Relaxed structures from a DFT study of Al substituting for Co at the coincidence interface of B20 CoSi(001) with O-terminated α-quartz SiO2(0001)

They can include metastable forms and reference structures, such as a clean host or a free molecule. Learned potentials proposed many of the starting structures, and made any amorphous part.

A periodic cell (AlCo80O84Si116, net moment 22.8 μB), relaxed in r2SCAN with the first 53 atoms held:
281
Lattice="8.7644 0 0 -4.3822 17.5288 0 0.4487 0.4788 22.386" pbc="T T T"
Si 4.961 2.106 0.055
Si 5.24 7.024 0.192
Co 1.742 8.999 0.379
Si 0.798 11.449 0.407
Si 0.875 2.585 0.453
Si -3.545 15.672 0.505
Si 0.904 15.664 0.513
Co 1.72 0.313 0.612
Co 6.08 4.742 0.554
Co 1.71 4.808 0.555
Si 0.775 6.864 0.585
Co 6.117 9.206 0.722
Co 1.696 13.531 0.729
Co 6.09 0.322 0.773
Co -2.66 13.545 0.801
Si -0.496 4.602 1.247
Si 8.269 0.207 1.279
Si -0.508 8.976 1.32
Si 3.877 13.313 1.329
Si 3.868 0.141 1.441
Co 3.057 2.437 1.383
Si 3.843 4.599 1.356
Co -1.408 6.84 1.446
Co 3.075 6.915 1.446
Si 3.875 9.056 1.356
Co -1.292 11.284 1.366
Si -0.504 13.457 1.439
Co 7.423 2.461 1.516
Co 2.893 11.208 1.535
Co -1.381 15.606 1.588
Co 3.031 15.618 1.562
Si 5.923 9.866 20.24
Si 1.779 1.91 20.289
Si 1.935 6.838 20.293
Si 1.665 12.05 20.29
Si -2.712 14.77 20.303
Si 1.408 17.558 20.334
Si 5.902 5.007 20.362
O 5.599 11.293 20.96
O 2.257 5.487 21.055
O 2.32 0.68 21.152
O 5.605 1.396 21.216
O 0.958 2.953 21.24
O -2.026 13.551 21.185
O 5.63 6.295 21.336
O 5.339 15.816 21.296
O 1.158 16.252 21.252
O 1.503 8 21.426
O 6.083 8.739 21.401
O 1.635 10.843 21.438
O 1.351 13.187 21.415
O 6.093 3.86 21.544
Si -2.283 12.115 22.076
Co 0.814 1.569 2.693
Co 5.181 1.575 2.747
Si 1.695 3.797 2.68
Si 6.03 3.77 2.682
Co 0.801 5.928 2.725
Co 5.171 5.916 2.714
Si 1.685 8.175 2.705
Si 6.026 8.151 2.743
Co 0.769 10.278 2.667
Co 5.174 10.333 2.792
Si -2.737 12.512 2.775
Si 1.657 12.561 2.797
Co 5.145 14.698 2.8
Si -2.724 16.945 2.783
Si 1.688 16.935 2.814
Co 0.789 14.713 2.853
Si -1.343 5.96 3.535
Si 3.043 5.976 3.544
Si -1.369 10.349 3.535
Si 3.036 1.584 3.556
Si 7.426 1.578 3.569
Co -0.434 3.711 3.641
Co 3.931 3.711 3.616
Co -0.443 8.113 3.627
Co 3.926 8.11 3.64
Si 3.032 10.346 3.585
Si -1.361 14.734 3.645
Si 3.035 14.74 3.635
Co -0.453 12.468 3.671
Co 3.908 12.483 3.708
Co -0.435 16.876 3.714
Co 3.938 16.889 3.682
Co 1.717 4.642 4.847
Co 1.718 0.272 4.938
Si 0.852 2.373 4.941
Co 6.117 4.624 4.859
Si 0.849 6.78 4.942
Si 5.237 6.771 4.936
Co 6.088 9.016 4.902
Co 1.711 9.053 4.892
Co -2.672 13.416 4.938
Co 6.109 0.292 4.952
Si 5.225 2.401 4.964
Si 0.833 11.165 4.985
Si 5.24 11.171 4.99
Co 1.724 13.399 4.959
Si -3.551 15.561 5.019
Si 0.845 15.562 5.067
Si 3.856 4.59 5.743
Si 8.232 0.207 5.838
Co 3.022 2.409 5.817
Co 7.348 2.482 5.834
Si -0.525 4.623 5.76
Co -1.385 6.827 5.786
Co 2.983 6.845 5.789
Si -0.542 8.988 5.76
Si 3.848 8.972 5.78
Co -1.391 11.215 5.838
Si -0.508 13.361 5.811
Si 3.857 13.378 5.832
Si 3.833 0.208 5.861
Co 2.941 11.244 5.868
Co -1.405 15.632 5.857
Co 2.97 15.621 5.878
Si 1.645 3.716 6.932
Co 0.745 1.545 7.121
Co 5.153 1.511 7.114
Co 0.842 5.906 7.111
Co 5.178 5.901 7.055
Si 6.044 8.146 7.116
Co 0.814 10.246 7.093
Co 5.131 10.291 7.106
Si 6.03 3.721 7.221
Si 1.687 8.128 7.177
Si -2.735 12.526 7.188
Co 0.815 14.69 7.213
Co 5.15 14.708 7.166
Si -2.74 16.928 7.245
Si 1.632 16.935 7.33
Si 1.649 12.491 7.402
Si -1.395 14.631 7.824
Si 3.075 6.007 7.914
Si 7.464 6.002 7.945
Si 7.336 1.532 7.966
Co -0.386 3.777 8.029
Co 3.829 3.768 7.994
Co -0.464 8.108 7.956
Si 2.991 10.308 7.971
Si -1.27 10.401 8.019
Co 3.916 12.471 8.005
Co -0.55 12.555 8.02
Si 2.997 14.697 7.962
Si 3.099 1.635 8.127
Co 3.891 8.102 8.076
Co 3.865 16.939 8.095
Co -0.521 16.803 8.272
Al 1.623 4.506 9.161
Co 6.125 4.753 9.199
Co 6.119 9.068 9.182
Co 1.696 0.373 9.293
Si 5.287 6.842 9.335
Co 1.742 8.962 9.399
Co -2.724 13.384 9.357
Si 0.752 6.91 9.542
Si 5.226 11.127 9.465
Co 0.661 11.154 9.529
Co 1.766 15.984 9.485
Co 5.555 0.747 9.649
Si 0.513 2.209 9.603
Co 1.983 13.413 9.59
Si -2.477 15.699 9.687
Co -0.258 14.509 9.775
Co 4.129 15.12 9.847
Co 7.102 2.67 9.854
Si 4.077 4.73 10
Si -0.54 9.134 10.041
Co 2.955 11.108 10.019
Co 2.882 6.637 10.21
Co -1.375 6.988 10.182
Si 4.006 9.067 10.185
Si 3.363 17.667 10.247
Co 2.697 2.723 10.312
Si -0.703 4.739 10.306
Si -1.051 12.356 10.416
Si -0.813 17.691 10.514
Si 4.085 12.952 10.598
Si 1.657 14.746 11.34
Si 5.702 2.095 11.437
Si 1.994 4.951 11.516
Si 1.638 10.051 11.472
O 4.074 8.126 11.607
O 3.851 17.643 11.839
O 0.23 4.874 11.909
O 4.269 2.752 12.027
O -1.313 12.079 12.03
O 7.129 6.718 12.068
O 0.172 14.902 12.079
O -1.105 17.131 12.063
O 4.346 12.838 12.227
O 0.177 9.963 12.279
O 2.611 14.77 12.664
O 6.532 1.85 12.842
O 2.525 9.747 12.835
O 2.571 4.544 12.988
Si -0.624 5.939 12.983
Si 3.665 8.642 13.11
Si -0.545 11.155 13.118
Si -0.449 16.042 13.076
Si 7.894 0.999 13.158
Si 3.703 3.457 13.405
Si 3.688 13.778 13.357
O 0.378 1.945 13.601
O 0.551 6.815 13.652
O 4.92 9.323 13.822
O 0.535 12.075 13.886
O 0.665 16.819 13.934
O 3.078 7.445 14.026
O 4.808 14.71 14.005
O 4.882 4.233 14.139
O 7.457 4.975 14.084
O -1.439 15.275 14.083
O -1.491 10.414 14.167
O 2.964 2.315 14.261
O 3.164 17.557 14.398
O 2.998 12.852 14.475
Si 1.46 2.036 14.819
Si 1.681 7.079 14.774
Si 6.068 9.648 14.893
Si -2.658 14.657 14.941
Si 6.21 4.537 15.008
Si 1.625 12.26 15.067
Si 1.775 17.088 15.075
O 1.48 0.606 15.54
O -2.396 13.142 15.468
O 6.567 8.265 15.568
O 1.878 5.762 15.668
O 1.212 8.309 15.708
O 1.966 10.843 15.743
O 1.104 3.227 15.848
O 6.599 3.182 15.78
O 2.087 15.712 15.85
O 5.857 5.737 16.026
O 5.521 10.66 16.027
O 5.622 0.72 16.07
O 1.043 13.297 16.168
O -2.955 15.561 16.231
Si 1.477 9.598 16.636
Si 5.878 12.117 16.634
Si 1.436 4.577 16.674
Si 6.104 7.188 16.686
Si -3.019 17.081 16.75
Si 5.999 2.103 16.83
Si 1.47 14.672 16.917
O 4.713 7.684 17.337
O 4.515 12.631 17.328
O 0.095 10.006 17.366
O 4.68 2.718 17.516
O 0.081 4.971 17.462
O 4.339 17.247 17.528
O 0.152 15.333 17.556
O 2.676 4.401 17.686
O 2.627 9.285 17.718
O -1.687 11.96 17.718
O -1.717 17.29 17.675
O 7.262 7.067 17.807
O 7.157 1.843 17.916
O 2.604 14.351 18.025
Si 3.814 8.464 18.425
Si -0.634 10.963 18.438
Si 3.776 3.586 18.539
Si -0.674 16.37 18.49
Si 8.16 0.787 18.614
Si -0.536 5.996 18.552
Si 3.776 13.372 18.554
O 0.697 1.552 19.137
O 0.355 17.441 19.124
O 4.736 9.527 19.225
O 0.468 11.851 19.228
O 4.748 4.637 19.322
O 0.665 6.777 19.272
O 4.904 14.194 19.34
O 3.203 7.41 19.465
O -1.429 10.009 19.476
O 3.058 12.268 19.517
O -1.498 15.442 19.51
O 3.051 2.631 19.586
O 7.313 5.176 19.612
O 2.925 17.555 19.756

A periodic cell (AlCo80O84Si116, net moment 18.5 μB), relaxed in r2SCAN with the first 53 atoms held:
281
Lattice="8.7644 0 0 -4.3822 17.5288 0 0.4487 0.4788 22.386" pbc="T T T"
Si 4.961 2.106 0.055
Si 5.24 7.024 0.192
Co 1.742 8.999 0.379
Si 0.798 11.449 0.407
Si 0.875 2.585 0.453
Si -3.545 15.672 0.505
Si 0.904 15.664 0.513
Co 1.72 0.313 0.612
Co 6.08 4.742 0.554
Co 1.71 4.808 0.555
Si 0.775 6.864 0.585
Co 6.117 9.206 0.722
Co 1.696 13.531 0.729
Co 6.09 0.322 0.773
Co -2.66 13.545 0.801
Si -0.496 4.602 1.247
Si 8.269 0.207 1.279
Si -0.508 8.976 1.32
Si 3.877 13.313 1.329
Si 3.868 0.141 1.441
Co 3.057 2.437 1.383
Si 3.843 4.599 1.356
Co -1.408 6.84 1.446
Co 3.075 6.915 1.446
Si 3.875 9.056 1.356
Co -1.292 11.284 1.366
Si -0.504 13.457 1.439
Co 7.423 2.461 1.516
Co 2.893 11.208 1.535
Co -1.381 15.606 1.588
Co 3.031 15.618 1.562
Si 5.923 9.866 20.24
Si 1.779 1.91 20.289
Si 1.935 6.838 20.293
Si 1.665 12.05 20.29
Si -2.712 14.77 20.303
Si 1.408 17.558 20.334
Si 5.902 5.007 20.362
O 5.599 11.293 20.96
O 2.257 5.487 21.055
O 2.32 0.68 21.152
O 5.605 1.396 21.216
O 0.958 2.953 21.24
O -2.026 13.551 21.185
O 5.63 6.295 21.336
O 5.339 15.816 21.296
O 1.158 16.252 21.252
O 1.503 8 21.426
O 6.083 8.739 21.401
O 1.635 10.843 21.438
O 1.351 13.187 21.415
O 6.093 3.86 21.544
Si -2.283 12.115 22.076
Co 0.814 1.553 2.705
Si 1.703 3.791 2.698
Si 6.033 3.767 2.684
Co 0.803 5.912 2.735
Co 5.172 5.907 2.72
Si 6.024 8.138 2.746
Si 1.687 8.162 2.709
Co 0.769 10.268 2.67
Co 5.185 1.569 2.753
Co 5.171 10.323 2.794
Si -2.741 12.503 2.774
Si 1.654 12.552 2.794
Co 0.785 14.704 2.846
Co 5.142 14.694 2.803
Si -2.726 16.939 2.787
Si 1.685 16.926 2.801
Si -1.342 5.943 3.539
Si -1.372 10.334 3.534
Si 3.038 1.584 3.563
Si 7.441 1.582 3.573
Co 3.937 3.706 3.62
Si 3.043 5.955 3.555
Co -0.441 8.087 3.631
Si 3.03 10.331 3.592
Si -1.366 14.718 3.64
Si 3.029 14.723 3.625
Co -0.42 3.699 3.654
Co 3.933 8.088 3.651
Co -0.45 12.453 3.671
Co 3.907 12.47 3.711
Co -0.433 16.87 3.701
Co 3.929 16.87 3.714
Co 1.713 0.268 4.937
Co 6.146 0.277 4.926
Co 1.732 4.617 4.894
Co 6.133 4.608 4.872
Co 1.717 9.014 4.889
Co 6.089 8.999 4.899
Co -2.687 13.398 4.941
Si 0.871 2.385 4.985
Si 5.253 2.407 4.954
Si 0.85 6.748 4.958
Si 5.234 6.742 4.963
Si 0.834 11.137 4.981
Si 5.227 11.145 5.005
Co 1.725 13.397 4.959
Si -3.553 15.542 5.03
Si 0.842 15.55 5.042
Si -0.548 8.964 5.749
Si 3.842 0.194 5.824
Co 3.015 2.419 5.83
Si -0.511 4.574 5.785
Si 3.879 4.559 5.77
Co -1.4 6.788 5.798
Co 3.001 6.792 5.802
Si 3.864 8.953 5.787
Co -1.402 11.19 5.832
Co 2.936 11.213 5.849
Si -0.529 13.334 5.806
Si 3.849 13.347 5.846
Co -1.41 15.605 5.832
Si 8.225 0.191 5.893
Co 7.379 2.458 5.857
Co 2.953 15.614 5.876
Co 5.241 1.482 7.026
Co 0.753 1.525 7.138
Si 1.683 3.712 7.146
Co 5.214 5.838 7.123
Co 0.8 5.856 7.109
Si 1.703 8.089 7.147
Co 0.826 10.205 7.075
Co 5.196 10.255 7.128
Co 0.811 14.65 7.146
Si 6.056 8.107 7.162
Si -2.743 12.503 7.217
Co 5.13 14.689 7.176
Si -2.731 16.908 7.221
Si 6.101 3.683 7.301
Si 1.65 12.459 7.375
Si 1.703 16.93 7.354
Si -1.403 14.63 7.819
Si 3.032 5.905 7.917
Co -0.475 8.079 7.899
Si 3.032 10.268 7.947
Si 3.204 1.543 8
Co 3.943 3.694 7.969
Si 7.413 5.921 7.956
Co 3.927 8.043 7.995
Si -1.272 10.381 8.011
Co -0.545 12.529 8.007
Co 3.887 12.496 8.029
Si 2.924 14.658 7.989
Co -0.431 3.658 8.116
Co -0.464 16.816 8.092
Si 7.387 1.552 8.156
Co 3.904 16.863 8.215
Co 1.809 0.366 9.234
Co 1.727 4.591 9.319
Co 6.163 9.039 9.347
Si 1.007 2.409 9.402
Co 6.171 4.592 9.439
Si 0.844 6.806 9.366
Co 1.819 8.891 9.375
Si 5.236 11.073 9.428
Co -2.688 13.38 9.367
Co 5.478 1.022 9.47
Si 5.249 6.777 9.46
Co 0.72 11.078 9.459
Co 1.638 15.954 9.478
Si -2.758 15.706 9.605
Co 1.707 13.306 9.666
Co -0.426 14.791 9.817
Si 4.006 4.71 9.936
Si -0.397 9.085 9.896
Co 3.951 14.905 9.944
Co -1.333 6.952 10.045
Co 2.995 11.052 9.995
Co 2.992 6.725 10.085
Co 3.202 2.372 10.171
Si -0.456 4.858 10.164
Si 3.973 8.901 10.231
Si 2.993 17.515 10.205
Si -0.775 12.556 10.368
Si -0.644 17.4 10.387
Si 4.183 12.792 10.633
Si 5.788 2.701 10.971
Si 1.942 5.329 11.439
Si 1.646 10.05 11.41
Si 1.614 14.857 11.37
O 8.118 0.329 11.634
Al 6.407 8.649 11.753
O 4.323 2.883 11.916
O 0.167 5.147 11.917
O -1.138 12.129 11.957
O -0.921 17.011 11.979
O 4.647 8.599 12.091
O 6.805 2.474 12.28
O 7.166 7.157 12.28
O 0.189 9.882 12.268
O 4.441 12.678 12.274
O 2.979 14.839 12.338
O 0.491 14.89 12.577
O 2.501 4.586 12.779
O 2.491 9.81 12.819
Si 7.689 1.262 12.901
Si -0.705 6.054 13.037
Si -0.704 11.001 13.004
Si 3.603 3.493 13.247
Si 3.556 13.61 13.246
Si -0.58 15.956 13.152
Si 3.6 8.803 13.34
O -2.003 9.96 13.375
O -1.864 15.095 13.632
O 0.2 1.903 13.668
O 2.332 12.742 13.836
O 6.861 0.3 13.909
O 7.167 5.013 13.851
O 0.398 6.766 13.943
O 2.953 7.43 13.889
O 2.8 2.313 13.997
O 4.661 4.228 14.203
O -0.042 11.643 14.319
O 4.49 14.166 14.414
O 0.049 16.782 14.39
O 4.436 9.471 14.54
Si 1.355 2.261 14.746
Si 1.651 7.221 14.841
Si 6.048 4.599 14.936
Si 5.981 9.729 14.861
Si -2.849 14.76 14.867
Si 1.316 12.279 14.988
Si 1.472 17.231 15.022
O 1.129 3.696 15.46
O 1.269 8.624 15.529
O 6.595 8.418 15.574
O -3.144 16.122 15.623
O 6.102 11.077 15.683
O 6.555 3.31 15.755
O 2.103 15.925 15.753
O 1.407 1.174 15.911
O 5.809 5.879 15.894
O 1.995 11.124 15.889
O 0.957 13.533 15.926
O -2.213 13.659 15.872
O 1.963 6.128 15.962
O 5.559 0.86 16.096
Si 1.465 4.744 16.643
Si 6.116 7.27 16.647
Si 1.518 9.771 16.628
Si 6.077 12.35 16.683
Si -3.041 17.302 16.689
Si 6.024 2.213 16.834
Si 1.536 14.793 16.775
O 4.744 7.767 17.326
O 4.606 12.512 17.329
O 0.101 10.044 17.358
O 0.086 4.977 17.453
O 4.745 2.804 17.587
O 2.659 4.343 17.637
O 0.291 15.375 17.603
O -1.698 17.157 17.553
O 4.356 17.231 17.552
O 7.287 7.076 17.738
O 2.645 9.336 17.684
O 7.235 1.901 17.844
O -1.619 12.044 17.84
O 2.727 14.308 17.758
Si 3.805 8.495 18.419
Si -0.54 6.005 18.533
Si -0.619 10.956 18.472
Si 3.813 13.35 18.478
Si -0.652 16.355 18.478
Si 8.167 0.807 18.591
Si 3.763 3.619 18.564
O 0.711 1.55 19.13
O 4.715 9.546 19.241
O 0.305 17.468 19.155
O 0.649 6.777 19.28
O 0.478 11.827 19.251
O 4.915 14.193 19.298
O 4.698 4.695 19.355
O 3.175 7.42 19.42
O -1.438 9.972 19.453
O 3.026 12.319 19.465
O -1.496 15.425 19.485
O 3.047 2.644 19.593
O 7.284 5.183 19.565
O 2.9 17.582 19.711

A slab (AlCo80O84Si116, net moment 14.2 μB), relaxed in r2SCAN with the first 53 atoms held:
281
Lattice="8.7644 0 0 -4.3822 17.5288 0 0 0 35.24" pbc="T T F"
Si 1.779 1.91 15.223
Si 1.935 6.838 15.227
Si 5.923 9.866 15.174
Si 1.665 12.05 15.224
Si -2.712 14.77 15.237
Si 5.79 0.029 15.268
Si 5.902 5.007 15.296
O 5.599 11.293 15.894
O 2.257 5.487 15.989
O 2.32 0.68 16.086
O -2.026 13.551 16.119
O 5.605 1.396 16.151
O 0.958 2.953 16.174
O -3.425 15.816 16.23
O 1.158 16.252 16.186
O 5.63 6.295 16.271
O 6.083 8.739 16.335
O 1.351 13.187 16.349
O 1.503 8 16.36
O 1.635 10.843 16.373
O 6.093 3.86 16.478
Si -2.283 12.115 17.011
Si 5.41 2.585 17.376
Si 5.689 7.503 17.513
Co 2.191 9.478 17.699
Si 1.246 11.928 17.727
Si 1.324 3.064 17.773
Si 1.353 16.142 17.834
Si -3.097 16.15 17.826
Co 2.169 0.791 17.932
Co 6.529 5.221 17.875
Co 2.159 5.287 17.875
Si 1.224 7.343 17.906
Co -2.199 9.685 18.043
Co 2.145 14.01 18.05
Co 6.538 0.801 18.093
Co -2.212 14.024 18.121
Si -0.047 0.686 18.599
Si -0.047 5.081 18.567
Si -0.059 9.455 18.641
Si 4.325 13.792 18.649
Co 3.506 2.916 18.703
Si 4.292 5.077 18.677
Si 4.324 9.534 18.676
Co -0.844 11.763 18.687
Si 4.316 0.619 18.761
Co 7.871 2.94 18.836
Co -0.959 7.318 18.767
Co 3.523 7.393 18.766
Si -0.055 13.936 18.759
Co 3.342 11.687 18.855
Co -0.933 16.084 18.909
Co 3.48 16.097 18.883
O 3.845 3.494 6.537
O -0.757 5.77 6.502
O 3.689 8.118 6.611
O -0.441 11.12 6.56
O -0.391 16.176 6.608
O 7.13 1.284 6.725
O 3.472 12.955 6.708
O 6.384 2.271 7.753
O 1.08 4.444 7.755
O 1.139 9.521 7.785
O 2.354 15.03 7.894
O 2.38 5.024 8.034
Si -0.19 5.531 7.994
O 1.038 14.419 8.021
Si 3.525 3.781 8.1
Si 3.524 8.789 8.07
O 2.447 10.085 8.075
Si -0.08 10.649 8.059
Si 3.441 13.762 8.104
Si -0.117 15.639 8.1
Si 7.635 1.365 8.264
O 4.828 14.461 8.54
O 0.285 1.997 8.621
O 4.854 9.466 8.679
O 0.423 6.81 8.76
O -1.326 9.937 8.791
O -1.362 14.915 8.826
O 2.883 2.528 8.907
O 4.749 4.413 8.941
O 7.406 4.907 8.922
O 2.998 7.632 9.075
O 0.456 11.795 9.058
O 0.415 16.818 9.072
O 7.341 0.172 9.296
O 2.976 12.816 9.33
Si 6.136 9.559 9.647
Si -2.73 14.596 9.6
Si 1.5 2.197 9.671
Si 6.11 4.523 9.797
Si 1.609 7.197 9.774
Si 1.656 12.222 10.036
Si 1.652 17.113 10.054
O 6.428 8.148 10.385
O -2.52 13.222 10.431
O 1.639 0.839 10.511
O 6.428 3.105 10.526
O 1.1 8.46 10.645
O 1.169 3.408 10.688
O -3.101 15.754 10.662
O 1.894 5.974 10.789
O 5.814 10.653 10.801
O 2.116 15.767 10.814
O 2.126 10.934 10.896
O 5.866 5.637 10.952
O 5.539 0.688 11.13
O 1.072 13.333 11.068
Si -2.837 12.088 11.517
Si -2.987 17.121 11.492
Si 1.47 4.672 11.628
Si 6.084 7.112 11.561
Si 1.509 9.65 11.632
Si 5.983 2.118 11.73
Si 1.545 14.664 11.841
O 4.734 7.595 12.315
O 4.553 12.427 12.311
O 0.133 10.053 12.371
O 4.405 17.283 12.362
O 4.734 2.752 12.518
O 0.101 4.935 12.454
O -1.696 17.076 12.461
O 2.692 4.414 12.649
O -1.655 12.009 12.639
O 0.276 15.274 12.617
O 7.242 1.904 12.728
O -1.482 7.05 12.665
O 2.619 9.182 12.701
O 2.724 14.293 12.888
Si 8.181 0.797 13.449
Si 3.84 8.401 13.373
Si -0.637 11.012 13.386
Si -0.649 16.324 13.413
Si 3.779 3.597 13.492
Si -0.537 6.008 13.468
Si 3.833 13.283 13.465
O 0.701 1.519 14.086
O 0.283 17.454 14.11
O 0.656 6.79 14.221
O 4.749 9.492 14.164
O 0.44 11.907 14.206
O 4.72 4.654 14.304
O 4.942 14.137 14.266
O -1.429 10.051 14.431
O 3.054 2.634 14.542
O 3.242 7.378 14.458
O 3.066 12.247 14.476
O -1.493 15.45 14.475
O 7.266 0.055 14.584
O 7.303 5.211 14.552
Co 1.252 2.035 20.025
Si 6.477 4.249 20.011
Si 2.147 4.278 20.02
Co 5.619 6.394 20.037
Si 2.136 8.647 20.034
Co 1.223 10.749 19.997
Co 5.621 2.051 20.087
Co 1.256 6.405 20.058
Si 6.482 8.626 20.072
Co 5.625 10.803 20.12
Si -2.287 12.986 20.095
Si 2.107 13.034 20.113
Co -3.168 15.18 20.118
Si -2.279 17.415 20.112
Si 2.131 17.416 20.124
Co 1.24 15.193 20.164
Si 3.478 2.076 20.884
Si 7.873 2.073 20.902
Si -0.891 6.439 20.863
Si 3.49 6.447 20.88
Si -0.913 10.828 20.865
Si 3.488 10.821 20.914
Si 3.489 15.207 20.943
Co 0.023 4.189 20.969
Co 4.375 4.193 20.952
Co 0.009 8.587 20.974
Co 4.384 8.58 20.982
Co 0.005 12.945 20.996
Co 4.363 12.947 21.031
Si -0.915 15.2 20.962
Co 0.009 17.354 21.04
Co 4.375 17.361 21.023
Co 2.169 0.759 22.247
Co 2.178 5.115 22.223
Co 6.565 5.113 22.188
Co -2.213 9.498 22.235
Co 2.18 9.525 22.223
Co 6.567 0.761 22.269
Si 1.31 2.884 22.303
Si 5.668 2.888 22.298
Si 1.309 7.25 22.275
Si 5.692 7.248 22.283
Si 1.291 11.636 22.313
Si 5.701 11.639 22.336
Co -2.221 13.877 22.264
Co 2.192 13.882 22.271
Si -3.094 16.027 22.328
Si 1.296 16.031 22.362
Si -0.073 5.082 23.092
Si 4.311 5.068 23.096
Co -0.941 7.312 23.135
Co 3.448 7.303 23.14
Si -0.09 9.47 23.11
Si 4.327 9.451 23.131
Si -0.077 13.836 23.128
Si -0.074 0.7 23.151
Si 4.277 0.692 23.176
Co 3.437 2.928 23.174
Co 7.794 2.948 23.16
Co -0.932 11.677 23.185
Co 3.426 11.708 23.189
Si 4.325 13.839 23.154
Co -0.971 16.107 23.163
Co 3.42 16.092 23.202
Co 5.608 2.004 24.428
Co 1.246 6.377 24.415
Co 5.634 6.37 24.42
Co 1.287 10.736 24.424
Co 1.234 2.008 24.456
Si 2.12 4.234 24.501
Si 6.511 4.256 24.527
Si 2.157 8.617 24.455
Si 6.517 8.617 24.511
Co 5.628 10.766 24.481
Si -2.245 12.989 24.547
Co 1.301 15.126 24.464
Co -3.158 15.16 24.468
Si 2.144 12.988 24.6
Si -2.278 17.378 24.609
Si 2.09 17.356 24.628
Si -0.934 15.155 25.168
Si 3.473 2.066 25.338
Si 7.865 2.09 25.309
Co -0.009 4.224 25.342
Co 4.379 4.217 25.341
Si 3.523 6.436 25.317
Si -0.872 6.455 25.317
Co 4.39 8.545 25.342
Co -0.004 8.602 25.298
Co -0.015 13.04 25.325
Co 4.31 17.375 25.347
Si 3.498 10.852 25.377
Co 4.382 12.985 25.405
Si 3.514 15.121 25.379
Si -0.778 10.86 25.452
Co -0.042 17.339 25.451
Co 6.5 0.919 26.65
Co 2.172 5.151 26.586
Co 6.564 5.188 26.619
Si 1.313 7.342 26.623
Co -2.2 9.493 26.611
Co 2.246 9.451 26.569
Co 2.148 0.791 26.698
Co -2.207 13.909 26.703
Si 1.256 2.952 26.9
Si 5.663 7.284 26.94
Co 0.98 11.408 26.947
Si 5.721 11.6 26.89
Co 2.228 16.129 26.904
Si 5.642 3.042 26.971
Co 0.185 15.062 27.031
Co -3.809 16.034 27.213
Al 2.025 13.566 27.263
Si -1.563 16.292 27.378
Si -0.102 0.799 27.453
Si 4.373 0.897 27.494
Co 3.443 3.008 27.458
Co 7.84 2.977 27.463
Si 4.311 5.157 27.527
Co -0.832 7.346 27.502
Co 3.413 7.296 27.495
Si 4.365 9.436 27.525
Si -0.089 9.49 27.547
Co 3.513 11.627 27.513
Si -0.077 5.071 27.594
Si -0.441 12.94 27.623
Si 4.559 13.652 27.692
Si 1.558 6.378 28.748
Si 2.01 10.434 28.759
Si 3.311 15.488 28.768
